Relaxed crystal structures

La4Cu3Sb8 (I-42m), relaxed in r2SCAN:
{"group": "I-42m", "cell": {"a": 6.278, "c": 20.194}, "sites": [["La", "8i", 0.2492, 0.2492, 0.1206], ["Cu", "2a", 0, 0, 0], ["Cu", "4c", 0, 0.5, 0], ["Sb", "4d", 0, 0.5, 0.25], ["Sb", "4e", 0, 0, 0.2498], ["Sb", "8i", 0.2474, 0.2474, 0.4321]]}

La3AlGe (Fmmm), relaxed in r2SCAN:
{"group": "Fmmm", "cell": {"a": 7.276, "b": 9.444, "c": 16.678}, "sites": [["La", "8i", 0, 0, 0.1903], ["La", "16m", 0, 0.1954, 0.4051], ["Al", "8g", 0.1812, 0, 0], ["Ge", "8f", 0.25, 0.25, 0.25]]}

La3AlGe (Pmc21), relaxed in r2SCAN:
{"group": "Pmc2_1", "cell": {"a": 4.583, "b": 8.251, "c": 7.97}, "sites": [["La", "2a", 0, 0.7691, 0], ["La", "2b", 0.5, 0.9106, 0.6953], ["La", "2b", 0.5, 0.5665, 0.3349], ["Al", "2a", 0, 0.1463, 0.909], ["Ge", "2a", 0, 0.3813, 0.1268]]}

La3AlGe (Pmc21), relaxed in PBEsol:
{"group": "Pmc2_1", "cell": {"a": 4.473, "b": 8.097, "c": 7.858}, "sites": [["La", "2a", 0, 0.768, 0], ["La", "2b", 0.5, 0.9089, 0.6997], ["La", "2b", 0.5, 0.5629, 0.3412], ["Al", "2a", 0, 0.1464, 0.9084], ["Ge", "2a", 0, 0.3831, 0.1305]]}

Ca3La3Ge4 (Amm2), relaxed in r2SCAN:
{"group": "Amm2", "cell": {"a": 4.557, "b": 11.047, "c": 11.081}, "sites": [["Ca", "2a", 0, 0, 0], ["Ca", "4e", 0.5, 0.2471, 0.0748], ["La", "2a", 0, 0, 0.6534], ["La", "4d", 0, 0.176, 0.3252], ["Ge", "2b", 0.5, 0, 0.2105], ["Ge", "2b", 0.5, 0, 0.442], ["Ge", "4e", 0.5, 0.1165, 0.8249]]}

La3Ni3Ga (Cmcm), relaxed in r2SCAN:
{"group": "Cmcm", "cell": {"a": 4.172, "b": 10.425, "c": 13.641}, "sites": [["La", "4c", 0, -0.0003, 0.25], ["La", "8f", 0, 0.2795, 0.104], ["Ni", "4c", 0, 0.6906, 0.25], ["Ni", "8f", 0, 0.4325, 0.5841], ["Ga", "4a", 0, 0, 0]]}
